Relaxed surfaces of HTa2S (P4/nmm)

Miller indices refer to the conventional cell with roughly a = 3.3 Å, c = 9.2 Å. A slab's termination, or an adsorbate's site, needn't be the most stable one. Unless it was free, the lattice is the bulk crystal's, which may come from another functional.

A (001) slab (4 H, 4 S and 8 Ta atoms), relaxed in r2SCAN+rVV10:
16
Lattice="3.2797 0 0 0 3.2797 0 0 0 32.175" pbc="T T F"
S 0.82 0.82 7.499
Ta 2.46 2.46 8.509
Ta 0.82 0.82 10.246
H 2.46 0.82 11.296
H 0.82 2.46 11.296
Ta 2.46 2.46 12.304
Ta 0.82 0.82 14.141
S 2.46 2.46 15.075
S 0.82 0.82 17.1
Ta 2.46 2.46 18.034
Ta 0.82 0.82 19.871
H 2.46 0.82 20.879
H 0.82 2.46 20.879
Ta 2.46 2.46 21.929
Ta 0.82 0.82 23.666
S 2.46 2.46 24.676
